Relaxed point defects in Zn2SbN3 (Cmc21)

Each is one defect in a periodic cell, named by the atoms that it adds and removes. Nearby atoms may have rearranged, and its site needn't be the most stable one. Unless it was free, the lattice is the bulk crystal's, which may come from another functional.

One Zn vacancy (N36Sb12Zn23, charge -1, atomic moments summing to 0.7 μB), loosely relaxed in r2SCAN+rVV10:
71
Lattice="9.9529 0 0 0 0 -10.7648 4.9765 8.5971 -5.3824" pbc="T T T"
N 8.32 7.623 -14.097
N 11.597 7.634 -14.105
N 4.981 7.693 -14.149
Sb 9.962 6.742 -13.468
Zn 6.683 6.672 -13.428
Zn 13.228 6.667 -13.43
N 11.648 3.937 -11.487
N 4.981 3.782 -11.448
N 8.315 3.828 -11.416
N 9.93 6.639 -11.433
N 6.608 6.692 -11.411
N 13.29 6.698 -11.413
Sb 4.963 1.86 -10.784
Sb 9.993 4.665 -10.808
Sb 4.971 7.597 -10.796
Zn 8.245 1.932 -10.735
Zn 3.266 4.797 -10.733
Zn 6.702 4.8 -10.743
Zn 8.237 7.654 -10.745
Zn 11.66 7.651 -10.742
N 4.99 1.952 -8.752
N 9.962 4.827 -8.763
N 4.98 7.696 -8.76
N 1.702 1.926 -8.664
N 8.325 1.909 -8.721
N 3.352 4.79 -8.721
N 6.626 4.773 -8.724
N 8.303 7.645 -8.723
N 11.596 7.649 -8.719
Sb 10.011 1.053 -8.152
Zn 3.259 0.923 -8.06
Zn 6.716 0.93 -8.051
Zn 8.253 3.798 -8.057
Zn 11.68 3.794 -8.08
Sb 4.982 3.89 -8.102
Sb 9.952 6.758 -8.108
Zn 6.681 6.668 -8.044
Zn 13.224 6.675 -8.036
N 9.938 0.911 -6.088
N 4.978 3.761 -6.068
N 9.947 6.643 -6.07
N 3.339 0.949 -6.025
N 6.624 0.953 -6.032
N 8.304 3.83 -6.037
N 11.591 3.826 -6.041
N 6.6 6.684 -6.032
N 13.274 6.663 -6.021
Sb 4.977 1.828 -5.412
Zn 1.696 1.922 -5.397
Zn 8.252 1.927 -5.365
Sb 9.953 4.707 -5.419
Zn 3.26 4.784 -5.367
Zn 6.683 4.798 -5.359
Sb 4.959 7.592 -5.423
Zn 11.67 7.668 -5.364
Zn 8.209 7.655 -5.335
N 1.635 1.906 -3.375
N 8.321 1.914 -3.355
N 4.981 1.96 -3.373
N 3.344 4.774 -3.355
N 9.955 4.819 -3.385
N 6.624 4.775 -3.338
Zn 6.707 0.948 -2.656
Zn 3.228 0.952 -2.673
Sb 9.955 1.031 -2.685
Zn 8.249 3.797 -2.669
Zn 11.677 3.78 -2.667
Sb 4.978 3.894 -2.722
N 3.425 0.856 -0.721
N 9.808 0.865 -0.71
N 6.605 0.97 -0.641

One Sb vacancy (N36Sb11Zn24, charge -5), loosely relaxed in r2SCAN+rVV10:
71
Lattice="9.9529 0 0 0 0 -10.7648 4.9765 8.5971 -5.3824" pbc="T T T"
N 4.976 7.531 -14.139
N 8.315 7.614 -14.107
N 11.589 7.614 -14.105
Zn 6.623 6.72 -13.467
Zn 13.281 6.722 -13.469
Sb 9.952 6.752 -13.48
N 4.972 3.761 -11.446
N 8.308 3.849 -11.432
N 11.591 3.849 -11.433
N 9.952 6.634 -11.435
N 6.616 6.669 -11.429
N 13.285 6.674 -11.431
Sb 9.952 4.682 -10.773
Sb 4.975 7.608 -10.832
Zn 11.683 7.655 -10.753
Sb 4.968 1.82 -10.75
Zn 1.638 1.875 -10.718
Zn 8.324 1.879 -10.741
Zn 3.254 4.789 -10.715
Zn 6.694 4.787 -10.713
Zn 8.221 7.643 -10.745
N 1.702 1.952 -8.825
N 8.253 1.951 -8.844
N 4.986 7.562 -8.761
N 4.983 1.924 -8.726
N 3.343 4.804 -8.703
N 6.64 4.781 -8.701
N 9.97 4.844 -8.744
N 8.309 7.636 -8.729
N 11.607 7.648 -8.731
Zn 3.059 0.912 -8.071
Zn 6.856 0.941 -8.095
Zn 8.278 3.665 -8.072
Zn 11.654 3.676 -8.089
Sb 4.982 3.868 -8.137
Sb 9.96 6.764 -8.11
Zn 6.665 6.662 -8.017
Zn 13.251 6.677 -8.013
N 6.612 0.939 -6.056
N 4.976 3.773 -6.083
N 9.949 6.642 -6.073
N 3.335 0.928 -6.047
N 8.288 3.866 -6.041
N 11.623 3.864 -6.045
N 6.593 6.726 -6.029
N 13.302 6.729 -6.022
Sb 4.973 1.83 -5.456
N 9.95 0.967 -5.378
Zn 1.724 1.945 -5.42
Zn 8.223 1.944 -5.41
Sb 9.957 4.698 -5.437
Zn 3.282 4.853 -5.355
Zn 6.672 4.853 -5.354
Zn 8.212 7.672 -5.36
Zn 11.683 7.679 -5.358
Sb 4.973 7.683 -5.312
N 4.98 1.957 -3.412
N 9.955 4.818 -3.392
N 1.712 1.949 -3.336
N 8.251 1.954 -3.331
N 3.325 4.75 -3.339
N 6.631 4.752 -3.339
Sb 9.958 0.987 -3.003
Zn 3.272 0.943 -2.674
Zn 6.686 0.953 -2.668
Zn 8.247 3.801 -2.661
Zn 11.664 3.794 -2.659
Sb 4.977 3.89 -2.728
N 9.949 0.91 -0.881
N 3.352 0.943 -0.687
N 6.589 0.953 -0.68

One Sb vacancy (N36Sb11Zn24, charge -4, atomic moments summing to 0.7 μB), loosely relaxed in r2SCAN+rVV10:
71
Lattice="9.9529 0 0 0 0 -10.7648 4.9765 8.5971 -5.3824" pbc="T T T"
N 4.985 7.575 -14.144
N 8.316 7.616 -14.108
N 11.595 7.616 -14.108
Zn 6.62 6.725 -13.468
Zn 13.295 6.731 -13.475
Sb 9.957 6.757 -13.483
N 4.975 3.76 -11.448
N 8.31 3.846 -11.426
N 11.591 3.839 -11.413
N 9.953 6.64 -11.441
N 6.619 6.674 -11.431
N 13.287 6.676 -11.436
Sb 4.975 1.822 -10.768
Zn 1.611 1.869 -10.759
Zn 8.326 1.875 -10.757
Sb 9.949 4.694 -10.78
Sb 4.976 7.603 -10.83
Zn 11.687 7.656 -10.756
Zn 3.259 4.796 -10.729
Zn 6.693 4.793 -10.724
Zn 8.22 7.651 -10.748
N 1.739 1.977 -8.847
N 8.233 1.968 -8.847
N 4.979 7.558 -8.759
N 4.977 1.927 -8.735
N 3.326 4.77 -8.71
N 6.632 4.776 -8.709
N 9.957 4.845 -8.75
N 8.309 7.639 -8.729
N 11.605 7.639 -8.734
Zn 3.106 0.914 -8.072
Zn 6.852 0.925 -8.082
Zn 8.272 3.689 -8.064
Zn 11.632 3.705 -8.063
Sb 4.983 3.875 -8.13
Sb 9.957 6.766 -8.11
Zn 6.666 6.662 -8.023
Zn 13.245 6.66 -8.023
N 3.333 0.938 -6.051
N 6.615 0.943 -6.054
N 4.974 3.769 -6.082
N 9.95 6.638 -6.075
N 8.289 3.858 -6.038
N 11.613 3.857 -6.04
N 6.599 6.715 -6.036
N 13.3 6.714 -6.033
N 9.954 0.965 -5.379
Sb 4.975 1.83 -5.447
Zn 1.728 1.943 -5.396
Zn 8.225 1.94 -5.397
Sb 9.951 4.699 -5.427
Zn 3.276 4.844 -5.351
Zn 6.675 4.847 -5.352
Zn 8.213 7.664 -5.361
Zn 11.687 7.667 -5.362
Sb 4.973 7.655 -5.326
N 4.977 1.953 -3.405
N 9.958 4.821 -3.386
N 1.711 1.949 -3.319
N 8.25 1.951 -3.32
N 3.326 4.757 -3.335
N 6.63 4.757 -3.336
Sb 9.957 0.985 -3.001
Zn 3.269 0.941 -2.663
Zn 6.688 0.943 -2.669
Zn 8.243 3.799 -2.657
Sb 4.978 3.892 -2.731
Zn 11.669 3.797 -2.648
N 9.946 0.897 -0.872
N 3.343 0.949 -0.666
N 6.596 0.947 -0.674

One interstitial N atom (N37Sb12Zn24, charge +1), loosely relaxed in r2SCAN+rVV10:
73
Lattice="9.9529 0 0 0 0 -10.7648 4.9765 8.5971 -5.3824" pbc="T T T"
N 8.347 7.55 -14.116
N 11.592 7.631 -14.108
N 4.963 7.69 -14.12
Sb 9.988 6.685 -13.49
Zn 6.682 6.673 -13.418
Zn 13.213 6.664 -13.427
N 11.562 3.918 -11.532
N 9.924 6.638 -11.454
N 4.936 3.788 -11.447
N 8.28 3.828 -11.412
N 6.588 6.7 -11.41
N 13.25 6.701 -11.416
Zn 1.755 1.991 -11.224
Sb 4.956 1.858 -10.795
Sb 9.918 4.713 -10.796
Sb 4.94 7.544 -10.754
Zn 11.633 7.675 -10.75
Zn 8.219 1.933 -10.75
Zn 3.229 4.81 -10.748
Zn 6.665 4.806 -10.741
Zn 8.213 7.656 -10.75
N 2.026 2.624 -9.217
N 4.996 1.97 -8.757
N 9.907 4.881 -8.76
N 1.856 1.536 -8.699
N 8.269 1.929 -8.735
N 6.603 4.795 -8.729
N 3.386 4.907 -8.733
N 4.969 7.695 -8.727
N 8.264 7.653 -8.747
N 11.565 7.672 -8.733
Zn 6.661 0.926 -8.054
Zn 8.204 3.819 -8.055
Sb 4.965 3.915 -8.109
Sb 9.912 6.818 -8.109
Zn 3.554 0.74 -7.971
Sb 9.823 0.983 -7.988
Zn 11.658 4.209 -8.001
Zn 6.671 6.675 -8.029
Zn 13.212 6.772 -8.024
N 4.943 3.798 -6.076
N 11.563 3.826 -6.071
N 9.931 6.642 -6.078
N 9.875 0.891 -5.963
N 3.319 0.97 -6.028
N 6.577 0.968 -6.045
N 8.257 3.826 -6.043
N 6.594 6.71 -6.016
N 13.271 6.727 -6.021
Zn 1.682 1.928 -5.382
Sb 4.96 1.876 -5.403
Sb 9.903 4.705 -5.444
Zn 3.247 4.824 -5.373
Sb 4.962 7.608 -5.394
Zn 8.224 7.656 -5.353
Zn 11.639 7.671 -5.356
Zn 8.174 1.943 -5.34
Zn 6.656 4.822 -5.345
N 4.956 1.976 -3.377
N 3.331 4.793 -3.371
N 9.937 4.778 -3.414
N 1.624 1.916 -3.348
N 8.264 1.926 -3.335
N 6.601 4.786 -3.333
Sb 9.913 1.038 -2.765
Zn 11.652 3.837 -2.779
Zn 3.268 0.937 -2.731
Zn 6.653 0.957 -2.653
Zn 8.21 3.809 -2.664
Sb 4.956 3.908 -2.722
N 3.365 0.919 -0.707
N 9.956 0.945 -0.707
N 6.595 0.967 -0.641

One interstitial N atom (N37Sb12Zn24, charge +3), loosely relaxed in r2SCAN+rVV10:
73
Lattice="9.9529 0 0 0 0 -10.7648 4.9765 8.5971 -5.3824" pbc="T T T"
N 5.007 7.629 -14.171
N 8.368 7.622 -14.096
N 11.631 7.643 -14.096
Sb 10.009 6.707 -13.471
Zn 13.197 6.596 -13.413
Zn 6.75 6.655 -13.415
N 4.994 3.789 -11.435
N 8.337 3.824 -11.396
N 11.614 3.845 -11.411
N 9.983 6.633 -11.438
N 6.661 6.677 -11.417
N 13.299 6.706 -11.419
Zn 1.718 1.917 -11.201
Sb 4.999 1.858 -10.82
Zn 8.246 1.929 -10.81
Sb 9.967 4.714 -10.769
Zn 3.288 4.8 -10.758
Sb 5.016 7.502 -10.768
Zn 6.72 4.785 -10.738
Zn 8.266 7.633 -10.723
Zn 11.679 7.669 -10.73
N 1.484 1.837 -9.031
N 5.02 1.993 -8.778
N 8.266 1.964 -8.772
N 3.424 4.851 -8.756
N 6.659 4.789 -8.726
N 9.992 4.85 -8.725
N 5.007 7.679 -8.749
N 8.314 7.654 -8.725
N 11.607 7.655 -8.723
N 2.257 2.286 -8.311
Sb 5.03 3.922 -8.078
Sb 9.954 6.81 -8.081
Sb 9.562 0.785 -7.975
Zn 6.624 0.935 -8.042
Zn 8.273 3.857 -8.025
Zn 6.73 6.669 -8.034
Zn 13.249 6.752 -8.049
Zn 3.699 0.748 -7.892
Zn 11.748 4.333 -7.868
N 4.979 3.791 -6.051
N 9.955 0.886 -6.036
N 3.366 0.952 -5.981
N 6.625 0.969 -6.041
N 8.306 3.822 -6.03
N 11.601 3.848 -5.99
N 9.966 6.644 -6.047
N 6.652 6.692 -6.024
N 13.287 6.692 -6.04
Sb 4.994 7.563 -5.472
Zn 1.745 1.95 -5.359
Sb 5.009 1.873 -5.37
Sb 9.928 4.718 -5.39
Zn 8.198 1.969 -5.318
Zn 3.297 4.819 -5.327
Zn 6.697 4.811 -5.341
Zn 8.265 7.649 -5.344
Zn 11.672 7.657 -5.349
N 9.971 4.797 -3.363
N 1.651 1.91 -3.343
N 8.298 1.926 -3.337
N 4.994 1.971 -3.348
N 3.357 4.758 -3.335
N 6.65 4.784 -3.335
Sb 9.938 1.023 -2.776
Zn 3.292 0.936 -2.703
Zn 6.698 0.941 -2.652
Zn 11.679 3.811 -2.694
Sb 5.014 3.905 -2.7
Zn 8.254 3.807 -2.641
N 3.364 0.933 -0.651
N 9.945 0.905 -0.733
N 6.626 0.945 -0.644

One interstitial N atom (N37Sb12Zn24, charge -1), loosely relaxed in r2SCAN+rVV10:
73
Lattice="9.9529 0 0 0 0 -10.7648 4.9765 8.5971 -5.3824" pbc="T T T"
N 11.647 7.504 -14.141
N 4.984 7.696 -14.132
N 8.298 7.664 -14.103
Sb 9.947 6.768 -13.499
Zn 13.258 6.629 -13.387
Zn 6.683 6.664 -13.401
N 4.943 3.737 -11.509
N 9.924 6.633 -11.461
N 8.268 3.826 -11.387
N 11.564 3.84 -11.387
N 6.589 6.663 -11.388
N 13.276 6.699 -11.39
Sb 5.014 1.774 -10.889
Zn 1.727 1.933 -10.767
Zn 8.196 1.914 -10.755
Sb 9.913 4.707 -10.775
Zn 3.271 4.783 -10.751
Sb 4.964 7.585 -10.784
Zn 11.63 7.662 -10.754
Zn 6.601 4.747 -10.725
Zn 8.216 7.623 -10.707
N 5.513 1.745 -8.998
N 1.63 1.939 -8.752
N 11.528 7.657 -8.759
N 8.363 1.914 -8.748
N 6.539 4.796 -8.701
N 9.895 4.824 -8.74
N 3.237 4.907 -8.736
N 8.281 7.633 -8.704
N 4.961 7.722 -8.747
Zn 6.898 0.761 -8.054
Sb 9.973 1.04 -8.105
Zn 8.144 3.778 -8.056
Zn 11.635 3.828 -8.058
Sb 9.92 6.76 -8.094
Zn 13.153 6.781 -8.055
N 4.595 2.182 -7.999
Zn 6.676 6.69 -8.03
Zn 3.077 0.882 -7.916
Sb 4.853 4.143 -7.913
N 6.637 0.931 -6.07
N 9.943 0.919 -6.068
N 9.929 6.644 -6.057
N 8.266 3.836 -6.036
N 11.564 3.846 -6.031
N 6.612 6.713 -6.015
N 13.279 6.708 -6.044
N 3.227 0.904 -5.907
N 4.928 3.962 -5.878
Sb 4.937 1.886 -5.693
Zn 8.21 1.932 -5.375
Sb 9.91 4.709 -5.407
Sb 4.962 7.586 -5.407
Zn 8.221 7.71 -5.361
Zn 11.654 7.678 -5.383
Zn 1.675 1.965 -5.32
Zn 6.694 4.839 -5.29
Zn 3.175 4.856 -5.268
N 4.972 1.963 -3.552
N 8.31 1.934 -3.368
N 9.911 4.827 -3.369
N 1.613 1.95 -3.317
N 3.307 4.769 -3.286
N 6.615 4.79 -3.293
Zn 3.288 0.973 -2.776
Zn 6.638 0.974 -2.797
Sb 4.965 3.841 -2.787
Sb 9.935 1.055 -2.709
Zn 8.215 3.801 -2.639
Zn 11.634 3.827 -2.633
N 6.655 0.92 -0.796
N 9.944 0.92 -0.678
N 3.311 0.962 -0.737

One interstitial N atom (N37Sb12Zn24, charge -3), loosely relaxed in r2SCAN+rVV10:
73
Lattice="9.9529 0 0 0 0 -10.7648 4.9765 8.5971 -5.3824" pbc="T T T"
N 8.332 7.669 -14.298
N 11.595 7.608 -14.139
N 5.034 7.657 -14.124
Sb 9.917 6.698 -13.611
Zn 6.826 6.666 -13.386
Zn 13.226 6.683 -13.449
N 9.121 6.219 -11.936
N 11.509 3.723 -11.481
N 13.357 6.79 -11.47
N 4.936 3.799 -11.4
N 6.609 6.665 -11.383
N 6.585 0.971 -11.288
N 8.278 3.678 -11.337
Zn 1.719 1.905 -10.761
Sb 4.939 1.871 -10.762
Sb 9.911 4.715 -10.76
Sb 5.024 7.574 -10.77
Zn 8.299 7.602 -10.773
Zn 8.246 1.861 -10.654
Zn 6.708 4.753 -10.743
Zn 2.923 4.993 -10.66
Zn 11.872 7.837 -10.53
N 11.068 6.17 -10.124
N 8.476 7.581 -8.77
N 8.288 1.789 -8.655
N 1.664 1.851 -8.732
N 4.955 1.971 -8.72
N 6.594 4.741 -8.714
N 3.298 4.8 -8.67
N 5.072 7.681 -8.73
N 9.795 4.554 -8.588
Sb 10.216 6.636 -8.364
N 11.807 7.906 -8.416
Zn 3.284 0.877 -8.065
Sb 9.976 0.99 -8.081
Zn 11.614 3.761 -8.081
Sb 4.94 3.909 -8.081
Zn 6.843 6.638 -8.096
Zn 6.647 0.862 -8.026
Zn 8.149 3.697 -7.995
Zn 13.289 6.703 -7.991
N 10.023 6.585 -6.21
N 6.659 6.639 -6.076
N 3.369 0.932 -6.038
N 9.995 0.918 -6.039
N 6.635 0.983 -6.008
N 4.983 3.768 -6.037
N 8.269 3.775 -5.984
N 11.634 3.77 -6.049
N 13.344 6.654 -5.965
Sb 9.961 4.682 -5.541
Zn 8.333 7.619 -5.524
Sb 4.988 1.841 -5.382
Zn 1.747 1.906 -5.351
Sb 5.046 7.526 -5.391
Zn 11.651 7.624 -5.431
Zn 8.275 1.923 -5.298
Zn 3.257 4.766 -5.336
Zn 6.702 4.781 -5.307
N 9.988 4.779 -3.527
N 5.007 2.003 -3.351
N 1.705 1.847 -3.343
N 8.397 1.974 -3.3
N 3.328 4.774 -3.324
N 6.627 4.772 -3.296
Zn 3.346 0.853 -2.698
Sb 9.998 1.016 -2.69
Zn 11.643 3.773 -2.69
Sb 4.967 3.925 -2.655
Zn 8.309 3.872 -2.582
Zn 6.749 1.132 -2.508
N 9.959 0.85 -0.661
N 3.346 0.955 -0.69

One interstitial N atom (N37Sb12Zn24, charge +2, atomic moments summing to 0.7 μB), loosely relaxed in r2SCAN+rVV10:
73
Lattice="9.9529 0 0 0 0 -10.7648 4.9765 8.5971 -5.3824" pbc="T T T"
N 4.964 7.639 -14.151
N 8.336 7.588 -14.122
N 11.6 7.651 -14.112
Sb 9.982 6.716 -13.498
Zn 13.184 6.616 -13.439
Zn 6.7 6.659 -13.42
N 4.951 3.792 -11.453
N 11.574 3.914 -11.502
N 9.937 6.656 -11.461
N 8.298 3.838 -11.42
N 6.612 6.695 -11.416
N 13.268 6.712 -11.432
Zn 1.726 1.995 -11.227
Sb 4.964 1.865 -10.805
Zn 8.236 1.942 -10.803
Sb 9.927 4.734 -10.802
Zn 3.249 4.814 -10.766
Sb 4.966 7.525 -10.759
Zn 11.649 7.681 -10.756
Zn 6.678 4.795 -10.745
Zn 8.224 7.663 -10.743
N 1.831 2.516 -9.113
N 4.95 1.98 -8.766
N 8.279 1.956 -8.769
N 3.389 4.876 -8.754
N 9.939 4.88 -8.761
N 6.621 4.785 -8.733
N 4.975 7.69 -8.739
N 8.274 7.659 -8.741
N 11.576 7.671 -8.741
N 1.668 1.482 -8.537
Zn 6.615 0.952 -8.067
Sb 4.98 3.918 -8.105
Sb 9.923 6.825 -8.107
Sb 9.645 0.842 -7.981
Zn 8.239 3.844 -8.042
Zn 11.688 4.261 -7.957
Zn 6.687 6.668 -8.036
Zn 13.214 6.761 -8.04
Zn 3.532 0.761 -7.947
N 6.596 0.979 -6.057
N 4.953 3.8 -6.073
N 11.57 3.848 -6.053
N 9.935 6.661 -6.075
N 9.909 0.893 -6.01
N 3.329 0.981 -6.011
N 8.277 3.83 -6.042
N 6.608 6.703 -6.027
N 13.269 6.717 -6.038
Sb 4.977 1.878 -5.396
Zn 1.703 1.959 -5.384
Sb 9.91 4.726 -5.434
Zn 3.262 4.822 -5.361
Sb 4.965 7.59 -5.437
Zn 8.224 7.668 -5.363
Zn 11.648 7.676 -5.364
Zn 8.179 1.964 -5.33
Zn 6.667 4.816 -5.35
N 1.626 1.917 -3.356
N 4.97 1.973 -3.37
N 3.336 4.769 -3.367
N 9.949 4.804 -3.406
N 8.276 1.928 -3.339
N 6.616 4.786 -3.342
Sb 9.921 1.036 -2.776
Zn 11.653 3.83 -2.762
Zn 3.27 0.945 -2.725
Zn 6.668 0.953 -2.655
Zn 8.231 3.818 -2.672
Sb 4.976 3.908 -2.725
N 9.954 0.934 -0.719
N 3.342 0.95 -0.682
N 6.602 0.971 -0.644

One interstitial N atom (N37Sb12Zn24, charge -2, atomic moments summing to 0.8 μB), loosely relaxed in r2SCAN+rVV10:
73
Lattice="9.9529 0 0 0 0 -10.7648 4.9765 8.5971 -5.3824" pbc="T T T"
N 8.319 7.692 -14.319
N 5.031 7.65 -14.079
N 11.629 7.614 -14.116
Sb 9.921 6.717 -13.695
Zn 6.852 6.648 -13.363
Zn 13.236 6.652 -13.406
N 8.989 6.05 -12.134
N 4.983 3.767 -11.419
N 11.565 3.856 -11.424
N 6.605 6.661 -11.354
N 13.321 6.698 -11.394
N 6.608 0.937 -11.337
N 8.324 3.658 -11.291
Sb 4.973 1.834 -10.76
Sb 9.92 4.782 -10.779
Zn 8.259 1.835 -10.65
Zn 1.701 1.969 -10.732
Zn 6.742 4.746 -10.732
Zn 3.238 4.8 -10.742
Sb 5.006 7.555 -10.744
Zn 8.338 7.566 -10.737
Zn 11.896 7.787 -10.556
N 10.294 6.756 -10.386
N 8.327 1.821 -8.652
N 1.67 1.865 -8.715
N 4.998 1.941 -8.72
N 6.633 4.741 -8.704
N 9.946 4.682 -8.654
N 3.366 4.763 -8.716
N 5.01 7.684 -8.711
N 8.287 7.651 -8.645
N 11.771 7.723 -8.485
Sb 10.028 6.734 -8.306
Zn 3.289 0.879 -8.058
Sb 9.993 0.988 -8.056
Zn 11.685 3.77 -8.077
Sb 4.997 3.872 -8.072
Zn 6.7 0.877 -8.005
Zn 8.252 3.743 -8.047
Zn 6.721 6.635 -8.036
Zn 13.297 6.627 -7.96
N 9.991 6.61 -6.178
N 11.668 3.759 -6.062
N 3.376 0.897 -6.03
N 9.989 0.894 -6.017
N 6.687 0.989 -5.995
N 5.001 3.738 -6.035
N 8.314 3.79 -6.036
N 6.624 6.625 -6.029
N 13.34 6.642 -5.95
Sb 9.999 4.681 -5.559
Zn 8.274 7.655 -5.538
Sb 5.007 1.798 -5.393
Zn 11.663 7.608 -5.422
Zn 1.761 1.891 -5.336
Zn 8.296 1.955 -5.293
Zn 3.287 4.746 -5.325
Zn 6.735 4.762 -5.313
Sb 5.029 7.527 -5.347
N 10.025 4.78 -3.561
N 5.012 1.952 -3.357
N 1.66 1.907 -3.323
N 8.363 1.949 -3.284
N 3.371 4.756 -3.309
N 6.667 4.754 -3.301
Zn 3.281 0.928 -2.665
Sb 9.982 1.017 -2.674
Zn 11.655 3.815 -2.674
Sb 5.017 3.884 -2.69
Zn 6.742 1.007 -2.57
Zn 8.335 3.863 -2.559
N 3.325 1.013 -0.662
N 9.98 0.855 -0.642

One interstitial Zn atom (N36Sb12Zn25, charge +2), loosely relaxed in r2SCAN+rVV10:
73
Lattice="9.9529 0 0 0 0 -10.7648 4.9765 8.5971 -5.3824" pbc="T T T"
N 8.287 7.635 -14.117
N 11.564 7.64 -14.063
N 4.992 7.69 -14.07
Sb 9.913 6.745 -13.492
Zn 13.216 6.701 -13.529
Zn 6.694 6.659 -13.407
Zn 3.3 4.635 -11.663
N 5.046 3.717 -11.545
N 9.906 6.621 -11.453
N 8.253 3.786 -11.425
N 11.51 3.806 -11.441
N 6.591 6.665 -11.398
N 13.236 6.693 -11.396
Zn 11.513 7.796 -10.887
Sb 4.971 1.814 -10.815
Zn 8.215 1.887 -10.756
Sb 9.862 4.683 -10.801
Sb 4.977 7.572 -10.772
Zn 1.703 1.93 -10.713
Zn 6.658 4.776 -10.735
Zn 8.209 7.654 -10.735
Zn 12.493 5.818 -9.766
N 4.948 1.969 -8.778
N 9.958 4.8 -8.761
N 11.633 7.484 -8.774
N 1.62 1.899 -8.709
N 8.297 1.898 -8.747
N 6.601 4.781 -8.723
N 8.31 7.635 -8.725
N 4.954 7.667 -8.729
N 3.279 4.807 -8.375
Zn 3.244 0.921 -8.067
Zn 6.672 0.957 -8.085
Sb 9.927 1.034 -8.075
Zn 8.216 3.776 -8.061
Sb 4.976 3.886 -8.087
Sb 9.916 6.722 -8.081
Zn 6.685 6.666 -8.039
Zn 11.621 3.716 -7.929
Zn 13.321 6.786 -7.717
N 3.296 0.933 -6.055
N 6.604 1.03 -6.078
N 8.303 3.809 -6.056
N 9.952 6.632 -6.056
N 9.913 0.891 -6.042
N 4.959 3.777 -6.042
N 6.622 6.693 -6.033
N 11.579 3.798 -5.933
N 13.297 6.707 -5.799
Sb 4.929 1.835 -5.457
Sb 9.922 4.697 -5.405
Zn 6.704 4.8 -5.403
Zn 8.237 7.665 -5.362
Zn 1.685 1.887 -5.346
Zn 8.228 1.94 -5.343
Zn 3.249 4.772 -5.306
Sb 5.031 7.594 -5.334
Zn 11.626 7.674 -5.305
N 5.001 1.875 -3.422
N 6.694 4.79 -3.388
N 9.943 4.814 -3.372
N 1.642 1.851 -3.34
N 8.309 1.874 -3.335
N 3.385 4.716 -3.2
Zn 11.587 3.735 -2.766
Sb 5.117 3.801 -2.826
Zn 3.264 0.917 -2.653
Zn 6.71 0.865 -2.708
Sb 9.952 1.006 -2.69
Zn 8.263 3.769 -2.672
N 6.598 0.913 -0.691
N 9.946 0.905 -0.656
N 3.308 0.966 -0.648

One interstitial Sb atom (N36Sb13Zn24, charge +5), loosely relaxed in r2SCAN+rVV10:
73
Lattice="9.9529 0 0 0 0 -10.7648 4.9765 8.5971 -5.3824" pbc="T T T"
N 8.275 7.632 -14.111
N 5.017 7.673 -14.078
N 11.556 7.653 -14.052
Zn 13.221 6.699 -13.894
Sb 9.902 6.755 -13.504
Zn 6.693 6.66 -13.38
Zn 3.248 4.715 -12.031
N 4.981 3.74 -11.58
N 8.157 3.714 -11.472
N 9.875 6.627 -11.464
N 6.553 6.658 -11.378
N 11.606 4.042 -11.058
N 13.17 6.549 -11.142
Zn 11.526 7.806 -10.969
Sb 9.688 4.7 -10.863
Sb 4.948 1.842 -10.841
Zn 6.568 4.767 -10.765
Zn 8.176 7.672 -10.762
Zn 8.195 1.826 -10.745
Zn 1.719 1.986 -10.662
Sb 4.945 7.541 -10.707
Sb 12.198 5.485 -9.654
N 8.309 1.881 -8.754
N 4.947 1.973 -8.799
N 10.184 4.922 -8.844
N 11.661 7.376 -8.78
N 8.291 7.668 -8.753
N 1.613 1.868 -8.67
N 6.643 4.791 -8.75
N 4.972 7.687 -8.679
N 3.303 4.797 -8.178
Zn 3.262 0.902 -8.072
Zn 6.667 0.962 -8.096
Sb 9.915 0.991 -8.054
Sb 5.064 3.847 -8.072
Zn 8.166 3.695 -8.034
Zn 6.691 6.676 -8.039
Sb 9.862 6.79 -8.037
Zn 11.682 3.49 -7.663
Zn 13.368 6.917 -7.654
N 3.281 0.943 -6.069
N 6.601 1.037 -6.092
N 8.304 3.809 -6.074
N 9.868 0.841 -6.024
N 4.99 3.766 -6.047
N 6.659 6.701 -6.05
N 9.95 6.665 -6.032
N 11.576 3.794 -5.759
N 13.331 6.772 -5.74
Sb 4.92 1.816 -5.457
Sb 9.886 4.731 -5.406
Zn 3.317 4.807 -5.427
Zn 6.711 4.822 -5.407
Zn 1.655 1.796 -5.325
Zn 8.225 1.931 -5.348
Sb 5.105 7.646 -5.343
Zn 8.232 7.704 -5.339
Zn 11.608 7.707 -5.307
N 5.016 1.845 -3.425
N 8.328 1.87 -3.354
N 6.731 4.813 -3.406
N 9.962 4.817 -3.365
N 1.667 1.841 -3.319
N 3.46 4.713 -3.271
Zn 11.669 3.752 -3.193
Sb 5.198 3.77 -2.85
Zn 6.736 0.921 -2.699
Sb 9.97 1.04 -2.668
Zn 8.279 3.761 -2.736
Zn 3.272 0.932 -2.623
N 6.569 0.915 -0.715
N 3.275 0.997 -0.631
N 9.979 0.972 -0.635
